Relaxed structures from a DFT study of the intrinsic stacking fault on (111) in a random fcc Al0.833Zn0.167 alloy

They can include metastable forms and reference structures, such as a clean host or a free molecule. Learned potentials proposed many of the starting structures, and made any amorphous part.

The alloy (Al60Zn12), relaxed in r2SCAN:
72
Lattice="8.4429 -4.8745 0 0 9.749 0 -1.4072 0.8124 13.8376" pbc="T T T"
Al 1.447 4.091 1.149
Al 4.217 -0.84 1.165
Al 7.048 -0.808 1.15
Al 0.004 1.635 1.158
Al 2.82 1.62 1.156
Al 5.623 1.62 1.153
Zn 4.214 4.073 1.176
Al 7.024 4.063 1.155
Al 0.007 6.5 1.152
Zn 2.822 6.483 1.181
Al 5.612 6.496 1.161
Al 1.409 8.923 1.156
Al 7.015 -2.44 3.471
Al 2.822 -0.02 3.469
Al 5.623 -0.013 3.467
Al 1.415 2.443 3.461
Al 4.217 2.445 3.46
Al 7.042 2.434 3.467
Al 0.019 4.878 3.459
Zn 2.825 4.889 3.478
Al 5.606 4.884 3.463
Al 1.442 7.295 3.472
Zn 4.219 7.307 3.487
Al -0.003 9.745 3.462
Al 7.028 -4.058 5.77
Zn 2.82 -1.626 5.767
Zn 5.624 -1.623 5.772
Al 1.417 0.797 5.76
Al 4.223 0.794 5.762
Al 7.036 0.802 5.761
Al -0.007 3.245 5.762
Al 2.821 3.256 5.761
Al 5.624 3.258 5.765
Al 1.41 5.696 5.768
Al 4.212 5.722 5.754
Al 0.003 8.121 5.77
Al 4.214 -0.821 8.047
Al 5.627 -3.247 8.064
Al 7.034 -0.801 8.063
Al -0.001 1.616 8.068
Al 2.821 1.62 8.069
Al 5.642 1.634 8.059
Al 1.406 4.07 8.066
Al 4.224 4.067 8.064
Zn 7.035 4.06 8.062
Zn 0 6.504 8.051
Al 2.803 6.501 8.061
Al 1.396 8.928 8.064
Zn 2.817 -0.004 10.34
Al 7.038 2.441 10.343
Al 4.21 -2.424 10.361
Al 7.034 -2.426 10.369
Al 0.007 -0.002 10.363
Al 5.614 0.014 10.362
Al 1.424 2.432 10.37
Zn 4.223 2.429 10.352
Al -0.002 4.889 10.36
Al 2.814 4.868 10.374
Al 5.624 4.87 10.361
Al 1.411 7.311 10.361
Zn 7.043 0.818 12.647
Al 5.62 -1.617 12.674
Al 1.408 0.809 12.668
Al 4.214 0.809 12.662
Al 5.631 3.24 12.662
Al 0 3.271 12.671
Al 2.815 3.263 12.68
Zn 1.404 5.688 12.663
Al 4.207 5.685 12.676
Al 7.032 5.685 12.672
Al 0.003 8.101 12.673
Al 2.794 8.115 12.678

The alloy (Al60Zn12), relaxed in r2SCAN:
72
Lattice="8.4429 -4.8745 0 0 9.749 0 0 -1.6248 13.8374" pbc="T T T"
Al 2.823 -1.631 1.141
Al 5.622 -1.626 1.134
Al 8.44 -1.626 1.134
Al 1.405 0.811 1.139
Al 4.23 0.833 1.144
Al 7.041 0.813 1.121
Al 8.438 3.241 1.135
Al 2.838 3.259 1.136
Zn 5.622 3.251 1.119
Al 1.431 5.673 1.119
Zn 4.227 5.674 1.123
Al 7.003 -4.083 1.154
Al 7.007 2.453 3.444
Al 8.427 -4.87 3.47
Al 4.229 -2.467 3.457
Al 7.037 -2.445 3.463
Al 2.823 0 3.461
Al 5.627 -0.003 3.46
Al 1.426 2.446 3.458
Zn 4.23 2.454 3.479
Al 0.005 4.88 3.454
Al 2.841 4.875 3.462
Zn 5.626 4.876 3.479
Al 1.403 7.307 3.46
Al 5.62 3.283 5.75
Zn 7.025 -4.059 5.79
Al 2.825 -1.638 5.768
Al 5.627 -1.638 5.77
Al 8.441 -1.629 5.766
Al 1.4 0.812 5.763
Al 4.228 0.823 5.768
Al 7.033 0.822 5.767
Al 2.815 3.261 5.775
Al 8.434 3.254 5.77
Al 1.411 5.682 5.781
Zn 4.23 5.684 5.781
Al 5.622 -3.255 8.065
Al 1.404 -0.821 8.066
Al 4.23 -0.817 8.079
Al 7.053 -0.801 8.062
Al -0.001 1.639 8.065
Al 2.813 1.633 8.064
Al 5.636 1.629 8.064
Zn 1.409 4.071 8.068
Al 4.212 4.063 8.064
Al 7.035 4.062 8.066
Zn 0.001 6.497 8.068
Al 2.804 6.494 8.076
Al 0 4.875 10.349
Al 8.441 -4.868 10.372
Zn 4.219 -2.439 10.366
Al 7.023 -2.426 10.368
Al 2.828 -0.008 10.37
Zn 5.63 -0.002 10.355
Al 1.407 2.446 10.363
Al 4.228 2.432 10.373
Al 7.033 2.431 10.366
Al 2.818 4.873 10.364
Al 5.622 4.882 10.37
Al 1.41 7.308 10.37
Zn 2.812 3.248 12.643
Zn 0.009 3.252 12.642
Al 7.037 -4.056 12.674
Al 2.815 -1.63 12.671
Al 5.625 -1.624 12.652
Al 1.413 0.831 12.67
Al 4.223 0.818 12.663
Al 7.031 0.803 12.652
Al 5.611 3.246 12.683
Al 8.434 3.245 12.671
Al 1.399 5.661 12.664
Al 4.212 5.672 12.667

The alloy (Al60Zn12), relaxed in r2SCAN:
72
Lattice="8.4429 -4.8745 0 0 9.749 0 1.4072 0.8124 13.836" pbc="T T T"
Al 5.621 -1.642 1.143
Al 8.445 -1.622 1.136
Al 1.407 0.819 1.135
Al 4.233 0.819 1.131
Al 7.036 0.813 1.122
Al 8.432 3.248 1.136
Al 2.849 3.272 1.135
Zn 5.624 3.26 1.117
Al 1.428 5.676 1.111
Zn 4.223 5.682 1.109
Al 7.012 5.678 1.132
Al 2.821 8.116 1.134
Al 8.436 -3.25 3.441
Al 2.816 1.631 3.444
Al 5.628 1.641 3.43
Al 8.454 1.615 3.434
Al 1.408 4.054 3.446
Zn 4.229 4.076 3.407
Al 7.02 4.066 3.439
Al 2.844 6.478 3.424
Zn 5.63 6.493 3.419
Al 1.414 8.928 3.444
Al 4.236 -0.821 3.454
Al 7.032 -0.823 3.455
Al 4.235 5.695 5.734
Zn 5.622 -1.622 5.785
Zn 8.43 -1.621 5.789
Al 1.401 0.815 5.768
Al 4.223 0.808 5.766
Al 7.036 0.801 5.763
Al 5.625 3.249 5.756
Al 2.817 3.257 5.757
Al 8.439 3.25 5.763
Al 1.419 5.682 5.762
Al 7.029 5.707 5.758
Al 2.811 8.118 5.776
Al 8.439 -3.253 8.07
Al 4.209 -0.817 8.079
Al 7.026 -0.815 8.068
Al 2.809 1.618 8.067
Al 5.636 1.622 8.086
Al 8.461 1.632 8.068
Al 1.404 4.075 8.071
Al 4.218 4.073 8.063
Al 7.039 4.057 8.072
Zn 2.822 6.502 8.087
Al 5.614 6.501 8.062
Zn 1.409 8.926 8.087
Al 7.025 -2.426 10.366
Al 2.818 -0.004 10.372
Zn 5.628 0.007 10.374
Al 8.429 0.016 10.368
Al 1.405 2.443 10.369
Al 4.233 2.432 10.369
Zn 7.035 2.434 10.37
Al 2.813 4.885 10.379
Al 5.628 4.87 10.376
Al 8.435 4.862 10.368
Al 1.405 7.31 10.366
Al 4.227 7.314 10.374
Al 5.622 -1.631 12.668
Al 8.442 -1.615 12.672
Al 1.401 0.808 12.67
Al 4.221 0.81 12.671
Al 7.032 0.814 12.658
Al 8.44 3.242 12.665
Al 2.822 3.27 12.675
Al 5.632 3.259 12.667
Zn 1.412 5.688 12.663
Zn 4.218 5.684 12.66
Al 7.017 5.688 12.677
Al 2.809 8.103 12.67

The alloy (Al60Zn12), relaxed in r2SCAN:
72
Lattice="8.4429 -4.8745 0 0 9.749 0 -1.4072 0.8124 13.8355" pbc="T T T"
Al 5.616 -1.644 1.143
Al 1.408 0.82 1.139
Al 4.232 0.821 1.137
Al 7.036 0.816 1.131
Al -0.001 3.249 1.136
Al 2.846 3.272 1.14
Zn 5.625 3.261 1.131
Al 1.422 5.678 1.12
Zn 4.221 5.68 1.121
Al 7.011 5.677 1.137
Al -0.012 8.122 1.14
Al 2.82 8.114 1.138
Al 4.229 -0.826 3.442
Al 7.03 -0.821 3.438
Al -0.022 1.621 3.438
Al 2.82 1.63 3.439
Al 5.625 1.641 3.428
Al 1.418 4.066 3.435
Zn 4.231 4.078 3.407
Al 7.012 4.068 3.435
Al 0.006 6.494 3.439
Al 2.851 6.478 3.421
Zn 5.626 6.491 3.411
Al 1.408 8.932 3.436
Zn 4.231 -2.439 5.712
Zn 7.029 -2.448 5.719
Al 2.822 -0.005 5.748
Al 5.63 -0.006 5.745
Al 1.405 2.435 5.746
Al 4.226 2.451 5.739
Al -0.01 4.874 5.749
Al 2.816 4.879 5.739
Al 5.623 4.9 5.719
Al 1.413 7.307 5.739
Al -0.007 9.751 5.749
Al 7.037 2.45 5.757
Al 5.626 -3.246 8.041
Al 4.219 -0.813 8.065
Al 7.039 -0.816 8.066
Al -0.004 1.621 8.063
Al 2.827 1.627 8.079
Al 5.638 1.633 8.068
Al 1.404 4.065 8.07
Al 4.229 4.069 8.06
Zn 7.033 4.062 8.089
Zn -0.003 6.496 8.085
Al 2.811 6.502 8.055
Al 1.4 8.931 8.071
Al 4.217 -2.428 10.367
Al 7.034 -2.435 10.368
Zn 2.82 0.006 10.391
Al 5.619 0.014 10.376
Al 1.423 2.429 10.372
Zn 4.224 2.444 10.389
Al 7.029 2.434 10.37
Al -0.004 4.881 10.386
Al 2.815 4.871 10.382
Al 5.622 4.872 10.374
Al 1.41 7.309 10.374
Al 0.006 9.742 10.373
Al 5.631 -1.62 12.67
Al 1.411 0.808 12.673
Al 4.225 0.812 12.667
Zn 7.036 0.813 12.674
Al 5.622 3.246 12.673
Al 0.006 3.266 12.676
Al 2.816 3.256 12.674
Zn 1.4 5.681 12.675
Al 4.201 5.685 12.689
Al 7.031 5.683 12.67
Al -0.008 8.099 12.667
Al 2.811 8.109 12.675

The alloy (Al60Zn12), relaxed in r2SCAN:
72
Lattice="8.4429 -4.8745 0 0 9.749 0 0 -1.6248 13.8375" pbc="T T T"
Al 7.015 -4.07 1.136
Al 2.819 -1.637 1.138
Al 5.619 -1.649 1.146
Al 1.407 0.82 1.137
Al 4.229 0.811 1.135
Al 7.031 0.814 1.134
Al 8.432 3.25 1.137
Al 0.004 3.255 1.138
Al 2.851 3.272 1.147
Zn 5.622 3.258 1.148
Al 1.426 5.685 1.126
Zn 4.229 5.679 1.15
Zn 5.631 -3.258 3.422
Al 8.42 -3.253 3.44
Al 1.406 -0.816 3.44
Al 4.23 -0.826 3.446
Al 7.029 -0.818 3.439
Al 2.817 1.631 3.443
Al 5.621 1.636 3.433
Al 1.423 4.067 3.439
Zn 4.232 4.071 3.429
Al 7.014 4.068 3.434
Al 0.013 6.495 3.438
Al 2.858 6.477 3.43
Al 8.434 -4.869 5.74
Zn 4.236 -2.445 5.715
Zn 7.024 -2.431 5.713
Al 2.821 -0.01 5.742
Al 5.63 -0.012 5.746
Al 1.396 2.441 5.742
Al 4.227 2.448 5.73
Al 7.035 2.441 5.736
Al 0 4.872 5.741
Al 2.823 4.882 5.734
Al 5.623 4.905 5.713
Al 1.419 7.308 5.737
Al 7.036 -4.052 8.036
Al 2.813 -1.634 8.043
Al 5.62 -1.631 8.042
Al 8.44 -1.613 8.044
Al 1.403 0.816 8.049
Al 2.816 3.26 8.049
Al 5.636 3.255 8.041
Zn 1.417 5.703 8.023
Al 4.22 5.693 8.045
Zn 0.001 8.127 8.019
Al 4.227 0.811 8.052
Al 7.044 0.818 8.053
Al 8.435 -4.877 10.361
Zn 4.217 -2.441 10.392
Al 7.021 -2.428 10.365
Al 2.819 -0.006 10.369
Zn 5.63 -0.006 10.389
Al 1.399 2.446 10.38
Al 4.217 2.433 10.38
Al 7.032 2.436 10.368
Al 0.001 4.878 10.364
Al 2.814 4.874 10.37
Al 5.621 4.875 10.372
Al 1.405 7.311 10.354
Al 7.034 -4.058 12.674
Al 2.812 -1.633 12.675
Al 5.627 -1.632 12.669
Zn 8.439 -1.625 12.692
Al 1.412 0.834 12.677
Al 4.226 0.815 12.68
Al 7.033 0.805 12.68
Zn 2.809 3.244 12.698
Al 5.61 3.242 12.698
Al 8.44 3.248 12.667
Al 1.402 5.665 12.667
Al 4.211 5.666 12.688

The alloy (Al60Zn12), relaxed in r2SCAN:
72
Lattice="8.4429 -4.8745 0 0 9.749 0 1.4072 0.8124 13.8382" pbc="T T T"
Al 8.448 -1.622 1.142
Al 1.409 0.818 1.136
Al 4.226 0.818 1.131
Al 7.034 0.817 1.138
Al 8.427 3.247 1.138
Al 2.851 3.276 1.15
Al 1.429 5.683 1.133
Al 7.016 5.682 1.143
Al 2.819 8.114 1.136
Al 5.621 -1.645 1.155
Zn 5.617 3.266 1.164
Zn 4.233 5.684 1.177
Al 8.423 -3.251 3.443
Al 4.228 -0.828 3.444
Al 7.033 -0.822 3.442
Al 2.819 1.628 3.441
Al 5.618 1.634 3.434
Al 8.45 1.62 3.437
Al 1.428 4.067 3.441
Al 7.006 4.072 3.436
Al 2.853 6.483 3.441
Zn 5.633 6.497 3.45
Al 1.401 8.932 3.437
Zn 4.229 4.074 3.454
Zn 7.03 -2.435 5.734
Al 2.824 -0.014 5.744
Al 5.627 -0.011 5.742
Al 8.441 -0.007 5.741
Al 1.399 2.433 5.745
Al 4.227 2.448 5.739
Al 7.031 2.445 5.738
Al 2.818 4.886 5.745
Al 5.619 4.913 5.722
Al 8.435 4.877 5.744
Al 1.414 7.307 5.74
Zn 4.229 7.312 5.727
Al 5.623 -1.634 8.018
Al 8.442 -1.617 8.039
Al 1.406 0.794 8.046
Al 4.23 0.806 8.049
Al 7.048 0.822 8.04
Zn 8.437 3.238 8.021
Al 2.816 3.256 8.042
Al 5.633 3.257 8.035
Zn 1.405 5.697 8.026
Al 4.213 5.695 8.036
Al 7.033 5.686 8.033
Al 2.805 8.113 8.04
Zn 4.226 -0.82 10.325
Al 7.019 -0.806 10.346
Al 2.826 1.617 10.35
Zn 5.623 1.622 10.324
Al 8.446 1.625 10.342
Al 1.408 4.071 10.345
Al 7.033 4.061 10.347
Al 1.406 8.926 10.346
Al 8.437 -3.249 10.35
Al 4.229 4.068 10.354
Al 2.811 6.495 10.358
Al 5.62 6.506 10.358
Al 5.625 -1.639 12.68
Al 8.445 -1.622 12.67
Al 1.406 0.807 12.669
Al 4.229 0.801 12.654
Al 7.035 0.814 12.665
Al 8.434 3.248 12.672
Al 2.822 3.264 12.674
Al 5.624 3.251 12.668
Zn 1.408 5.687 12.693
Zn 4.222 5.697 12.7
Al 7.019 5.683 12.693
Al 2.816 8.109 12.666

The alloy (Al60Zn12), relaxed in r2SCAN:
72
Lattice="8.4421 -4.874 0 0 9.7481 0 -1.407 0.8123 13.8296" pbc="T T T"
Al 5.647 -3.233 1.163
Al 4.22 -0.802 1.158
Zn 7.04 -0.794 1.176
Al -0.007 1.635 1.163
Al 2.8 1.636 1.157
Al 5.633 1.632 1.157
Zn 1.404 4.072 1.177
Al 4.225 4.067 1.159
Al 7.044 4.058 1.162
Al -0.003 6.496 1.155
Al 2.813 6.502 1.157
Al 1.396 8.934 1.157
Al 4.235 -2.44 3.464
Zn 7.049 -2.44 3.483
Zn -0.008 0.006 3.495
Al 2.803 0.006 3.463
Al 5.639 -0.003 3.459
Al 1.388 2.427 3.468
Al 4.226 2.442 3.469
Al 7.039 2.457 3.479
Al -0.008 4.866 3.459
Al 2.808 4.876 3.461
Al 5.649 4.888 3.467
Al 1.395 7.322 3.469
Al 5.638 -1.633 5.763
Al 1.389 0.801 5.768
Al 4.223 0.817 5.76
Al 7.037 0.827 5.766
Al -0.003 3.245 5.765
Al 2.818 3.251 5.759
Zn 5.644 3.254 5.765
Al 1.402 5.692 5.763
Al 4.238 5.68 5.764
Al 7.045 5.677 5.771
Zn -0.006 8.125 5.772
Al 2.807 8.126 5.763
Zn 5.648 -3.258 8.05
Al 4.224 -0.819 8.062
Al 7.034 -0.841 8.07
Zn -0.017 1.617 8.052
Al 2.798 1.619 8.063
Al 5.63 1.627 8.062
Al 1.4 4.053 8.065
Al 4.237 4.066 8.059
Al 7.04 4.072 8.05
Al -0.001 6.498 8.066
Al 2.827 6.497 8.066
Al 1.386 8.944 8.068
Zn 7.038 -2.455 10.331
Al 5.647 4.884 10.345
Zn -0.02 9.751 10.335
Al 4.245 -2.441 10.351
Al 2.803 -0.001 10.364
Al 5.634 -0.003 10.367
Al 1.372 2.416 10.353
Al 4.225 2.441 10.362
Al 7.04 2.455 10.362
Al -0.006 4.865 10.369
Al 2.814 4.869 10.364
Al 1.398 7.322 10.368
Zn 5.633 3.245 12.648
Al 5.638 -1.624 12.67
Al 1.388 0.796 12.659
Al 4.221 0.814 12.672
Al 7.036 0.82 12.68
Al -0.01 3.249 12.667
Al 2.811 3.242 12.664
Al 1.404 5.685 12.673
Al 4.237 5.675 12.665
Al 7.042 5.674 12.651
Zn -0.008 8.116 12.653
Al 2.817 8.116 12.667

The alloy (Al60Zn12), relaxed in r2SCAN:
72
Lattice="8.4421 -4.874 0 0 9.7481 0 0 -1.6247 13.8319" pbc="T T T"
Al 7.04 -4.069 1.141
Al 2.799 -1.631 1.131
Al 5.629 -1.629 1.139
Al 1.404 0.814 1.134
Al 4.22 0.813 1.141
Al 7.048 0.809 1.143
Zn 0.004 3.233 1.119
Zn 2.81 3.239 1.115
Al 5.639 3.242 1.125
Al 4.212 5.675 1.142
Al 0.009 8.122 1.13
Al 1.406 5.682 1.152
Al 1.404 2.438 3.446
Zn 8.44 -4.871 3.483
Al 4.209 -2.431 3.457
Al 7.041 -2.436 3.456
Al 2.798 -0.007 3.462
Al 5.636 0.009 3.468
Al 4.22 2.444 3.451
Al 7.05 2.447 3.455
Al 0.007 4.886 3.475
Al 2.801 4.882 3.467
Al 5.631 4.877 3.461
Zn 1.395 7.321 3.482
Al 7.04 -4.069 5.774
Al 2.792 -1.637 5.77
Al 5.628 -1.619 5.762
Al 1.401 0.808 5.774
Al 4.225 0.814 5.76
Zn 7.055 0.822 5.787
Al 5.646 3.241 5.766
Al 0.001 3.261 5.766
Al 2.81 3.253 5.759
Zn 1.398 5.694 5.794
Al 4.212 5.691 5.766
Al 0.006 8.116 5.777
Al 5.625 -3.252 8.063
Al 8.441 -3.287 8.077
Zn 1.392 -0.82 8.073
Al 4.211 -0.813 8.061
Al 7.041 -0.809 8.066
Al 2.812 1.617 8.062
Al 5.646 1.637 8.063
Al 1.406 4.06 8.067
Al 4.229 4.063 8.064
Zn 7.048 4.055 8.07
Al 0.007 6.515 8.071
Al 2.793 6.516 8.076
Al 4.22 -2.437 10.369
Al 7.044 -2.44 10.371
Zn 0 -0.016 10.353
Al 2.784 -0.02 10.356
Al 5.633 0.006 10.366
Al 1.4 2.431 10.37
Al 4.213 2.434 10.367
Al 7.047 2.451 10.356
Al 0.007 4.898 10.365
Al 2.805 4.889 10.368
Al 5.644 4.871 10.357
Zn 1.398 7.321 10.352
Zn 7.051 0.819 12.638
Zn 1.401 5.694 12.641
Al 0.008 8.107 12.642
Al 7.047 -4.072 12.659
Al 2.806 -1.638 12.654
Al 5.637 -1.612 12.67
Al 1.402 0.81 12.66
Al 4.218 0.807 12.664
Al 5.636 3.239 12.663
Al 0.003 3.271 12.672
Al 2.805 3.26 12.67
Al 4.222 5.684 12.666

The alloy (Al60Zn12), relaxed in r2SCAN:
72
Lattice="8.4421 -4.874 0 0 9.7481 0 1.407 0.8123 13.8338" pbc="T T T"
Al 5.629 -1.624 1.137
Zn 8.445 -1.627 1.11
Al 1.398 0.826 1.133
Al 4.205 0.819 1.136
Al 7.041 0.81 1.132
Zn 2.795 3.245 1.113
Al 8.449 3.246 1.114
Al 5.634 3.251 1.13
Al 1.407 5.669 1.132
Al 4.22 5.679 1.137
Al 7.051 5.699 1.135
Al 2.801 8.124 1.128
Zn 8.452 -3.264 3.42
Al 4.206 -0.819 3.446
Al 7.046 -0.823 3.434
Al 2.798 1.611 3.443
Al 5.628 1.623 3.439
Al 8.45 1.643 3.445
Al 1.398 4.049 3.426
Al 4.211 4.053 3.431
Al 7.061 4.065 3.44
Al 2.807 6.509 3.446
Al 5.636 6.492 3.443
Zn 1.409 8.929 3.421
Al 5.622 -1.622 5.762
Al 8.447 -1.648 5.754
Al 1.401 0.791 5.765
Al 4.212 0.808 5.769
Al 7.048 0.816 5.762
Al 2.806 3.233 5.76
Al 5.636 3.251 5.755
Zn 8.457 3.262 5.78
Al 1.404 5.686 5.768
Al 4.212 5.691 5.761
Al 7.043 5.686 5.766
Zn 2.801 8.129 5.78
Zn 8.461 -3.26 8.09
Al 4.205 -0.796 8.08
Al 7.042 -0.82 8.06
Zn 2.798 1.609 8.089
Al 5.624 1.626 8.064
Al 8.451 1.632 8.075
Al 1.407 4.024 8.078
Al 4.211 4.05 8.059
Al 7.048 4.071 8.071
Al 2.809 6.505 8.072
Al 5.632 6.501 8.069
Al 1.414 8.951 8.073
Al 7.051 -2.436 10.363
Zn 2.805 0.012 10.373
Al 5.626 0.004 10.364
Al 8.45 -0.002 10.368
Zn 1.408 2.428 10.38
Al 4.191 2.421 10.358
Al 7.044 2.449 10.375
Al 2.805 4.868 10.366
Al 5.619 4.876 10.365
Al 8.458 4.892 10.366
Al 1.415 7.342 10.379
Al 4.209 7.331 10.374
Al 1.418 0.803 12.649
Al 5.63 -1.625 12.67
Al 8.455 -1.626 12.668
Al 4.208 0.799 12.659
Al 7.039 0.823 12.671
Al 5.622 3.246 12.668
Al 2.808 3.254 12.667
Zn 8.455 3.262 12.666
Al 1.408 5.715 12.668
Al 4.216 5.696 12.668
Al 7.048 5.68 12.669
Zn 2.814 8.133 12.664

The alloy (Al60Zn12), relaxed in r2SCAN:
72
Lattice="8.4421 -4.874 0 0 9.7481 0 -1.407 0.8123 13.83" pbc="T T T"
Al 7.048 -4.049 1.137
Al 5.628 -1.624 1.136
Al 1.396 0.829 1.144
Al 4.207 0.82 1.142
Al 7.04 0.806 1.137
Zn 2.806 3.246 1.136
Al 5.637 3.244 1.131
Zn 0.003 3.251 1.13
Al 1.406 5.664 1.139
Al 4.221 5.675 1.142
Al 0.003 8.114 1.121
Al 2.796 8.122 1.135
Al 4.209 -0.814 3.438
Al 7.046 -0.826 3.429
Zn 0.005 1.612 3.422
Al 2.798 1.61 3.441
Al 5.639 1.623 3.441
Al 1.403 4.041 3.422
Al 4.222 4.054 3.428
Al 7.053 4.066 3.423
Al 0.007 6.507 3.437
Al 2.804 6.502 3.441
Al 5.638 6.492 3.443
Zn 1.392 8.931 3.415
Al 2.797 -0.021 5.739
Al 5.629 -0.005 5.744
Al 1.396 2.427 5.738
Al 4.22 2.429 5.742
Zn 7.041 2.433 5.723
Al -0.001 4.879 5.739
Al 2.815 4.871 5.737
Al 5.642 4.86 5.741
Zn 1.401 7.306 5.723
Al 0.008 9.734 5.738
Al 7.046 -2.453 5.755
Al 4.23 7.297 5.752
Zn 5.643 -3.251 8.086
Al 1.387 -0.8 8.067
Al 4.215 -0.813 8.062
Al 7.035 -0.837 8.076
Zn -0.011 1.626 8.084
Al 2.808 1.63 8.064
Al 5.641 1.631 8.063
Al 1.409 4.059 8.059
Al 4.234 4.072 8.062
Al 7.046 4.076 8.066
Al -0.002 6.506 8.053
Al 2.81 6.511 8.059
Al 4.238 -2.435 10.365
Zn 7.041 -2.441 10.391
Zn -0.012 0.019 10.386
Al 2.804 0.007 10.37
Al 5.633 0.001 10.37
Al 1.377 2.427 10.369
Al 4.225 2.449 10.375
Al 7.041 2.467 10.378
Al -0.006 4.875 10.374
Al 2.808 4.878 10.367
Al 5.644 4.892 10.367
Al 1.394 7.333 10.374
Al 2.811 -1.623 12.67
Al 5.641 -1.622 12.672
Al 1.392 0.805 12.666
Al 4.221 0.827 12.667
Al 7.036 0.839 12.669
Al -0.002 3.259 12.685
Al 2.809 3.252 12.669
Zn 5.642 3.257 12.668
Al 1.404 5.696 12.671
Al 4.236 5.683 12.665
Al 7.045 5.677 12.66
Zn -0.005 8.128 12.679

The alloy (Al60Zn12), relaxed in r2SCAN:
72
Lattice="8.4421 -4.874 0 0 9.7481 0 0 -1.6247 13.8313" pbc="T T T"
Al 7.047 -4.049 1.143
Al 2.802 -1.623 1.142
Al 5.627 -1.623 1.136
Al 4.209 0.823 1.139
Al 7.041 0.81 1.14
Zn 0.001 3.243 1.15
Zn 2.806 3.242 1.146
Al 5.634 3.252 1.135
Al 1.407 5.664 1.141
Al 4.22 5.68 1.138
Al 0.007 8.118 1.137
Al 1.397 0.824 1.153
Al 5.634 -3.257 3.442
Zn 1.402 -0.811 3.428
Al 4.219 -0.813 3.439
Al 7.048 -0.823 3.434
Zn 0.004 1.611 3.433
Al 2.798 1.608 3.443
Al 5.636 1.625 3.445
Al 1.399 4.042 3.428
Al 4.209 4.055 3.433
Al 7.047 4.069 3.433
Al 0.007 6.517 3.443
Al 2.803 6.506 3.444
Al 4.222 -2.438 5.741
Al 7.045 -2.45 5.728
Al 0.009 -0.013 5.728
Al 2.801 -0.015 5.731
Al 5.636 0.007 5.742
Al 1.401 2.426 5.728
Al 4.219 2.433 5.739
Zn 7.046 2.45 5.723
Al 0.003 4.895 5.738
Al 2.802 4.88 5.74
Al 5.64 4.864 5.738
Zn 1.399 7.322 5.722
Zn 7.054 -4.072 8.021
Al 2.804 -1.626 8.037
Al 5.637 -1.631 8.044
Zn 1.394 0.796 8.025
Al 4.211 0.808 8.046
Al 7.04 0.824 8.047
Al 0 3.24 8.041
Al 2.803 3.242 8.045
Al 5.636 3.253 8.037
Al 4.224 5.683 8.045
Al 0.005 8.145 8.044
Al 1.403 5.706 8.06
Al 4.215 -2.431 10.362
Al 7.042 -2.448 10.359
Zn 0 0.009 10.384
Al 2.791 -0.003 10.365
Al 5.635 0.008 10.372
Al 1.4 2.419 10.364
Al 4.219 2.438 10.363
Al 7.047 2.448 10.361
Al 0.008 4.887 10.381
Al 2.802 4.883 10.374
Al 5.641 4.881 10.358
Zn 1.399 7.33 10.383
Al 7.048 -4.062 12.677
Al 2.797 -1.637 12.671
Al 5.629 -1.615 12.667
Al 1.4 0.815 12.694
Al 4.215 0.811 12.675
Zn 7.051 0.819 12.686
Al 5.644 3.242 12.666
Al 0.001 3.268 12.676
Al 2.809 3.251 12.674
Zn 1.403 5.691 12.691
Al 4.22 5.686 12.669
Al 0.009 8.111 12.669

The alloy (Al60Zn12), relaxed in r2SCAN:
72
Lattice="8.4421 -4.874 0 0 9.7481 0 1.407 0.8123 13.8299" pbc="T T T"
Al 5.633 -1.622 1.137
Al 4.213 0.822 1.141
Al 8.448 3.244 1.139
Al 5.634 3.253 1.145
Al 1.404 5.671 1.147
Al 4.217 5.679 1.142
Al 7.045 5.694 1.141
Al 2.803 8.126 1.15
Zn 8.446 -1.627 1.161
Al 1.393 0.822 1.155
Al 7.046 0.811 1.15
Zn 2.799 3.249 1.158
Zn 8.446 -3.262 3.448
Al 4.218 -0.81 3.437
Al 7.046 -0.82 3.438
Al 2.796 1.609 3.443
Al 1.397 4.045 3.437
Al 4.213 4.062 3.439
Al 7.053 4.075 3.439
Al 2.803 6.506 3.448
Al 5.638 6.494 3.44
Zn 1.401 8.935 3.444
Al 5.64 1.631 3.451
Al 8.45 1.646 3.457
Al 7.048 -2.447 5.737
Al 2.8 -0.019 5.733
Al 5.634 0.002 5.744
Al 8.444 0.018 5.746
Al 1.401 2.43 5.737
Al 4.222 2.434 5.744
Zn 7.045 2.448 5.74
Al 2.808 4.878 5.742
Al 5.645 4.863 5.743
Al 8.454 4.86 5.729
Zn 1.404 7.316 5.736
Al 4.221 7.31 5.744
Al 8.445 -1.656 8.048
Al 5.631 -1.631 8.044
Zn 1.393 0.802 8.01
Al 4.206 0.805 8.039
Al 7.038 0.816 8.039
Al 2.806 3.24 8.041
Al 5.643 3.258 8.042
Al 8.448 3.265 8.026
Al 1.405 5.686 8.038
Al 4.23 5.684 8.042
Zn 7.061 5.677 8.018
Al 2.794 8.135 8.04
Zn 8.446 -3.265 10.317
Al 2.783 1.609 10.332
Al 5.623 1.63 10.346
Al 8.448 1.652 10.347
Al 7.058 4.072 10.347
Al 2.81 6.516 10.347
Al 5.647 6.493 10.335
Zn 1.404 8.939 10.32
Al 4.207 -0.817 10.356
Al 7.041 -0.81 10.351
Al 1.399 4.063 10.356
Al 4.215 4.062 10.354
Al 1.399 0.786 12.641
Al 5.623 -1.622 12.668
Al 8.45 -1.632 12.671
Al 4.211 0.812 12.668
Al 7.044 0.825 12.667
Al 2.806 3.248 12.683
Al 5.63 3.258 12.673
Zn 8.453 3.263 12.686
Al 1.403 5.702 12.67
Al 4.212 5.697 12.667
Al 7.041 5.687 12.659
Zn 2.805 8.133 12.686
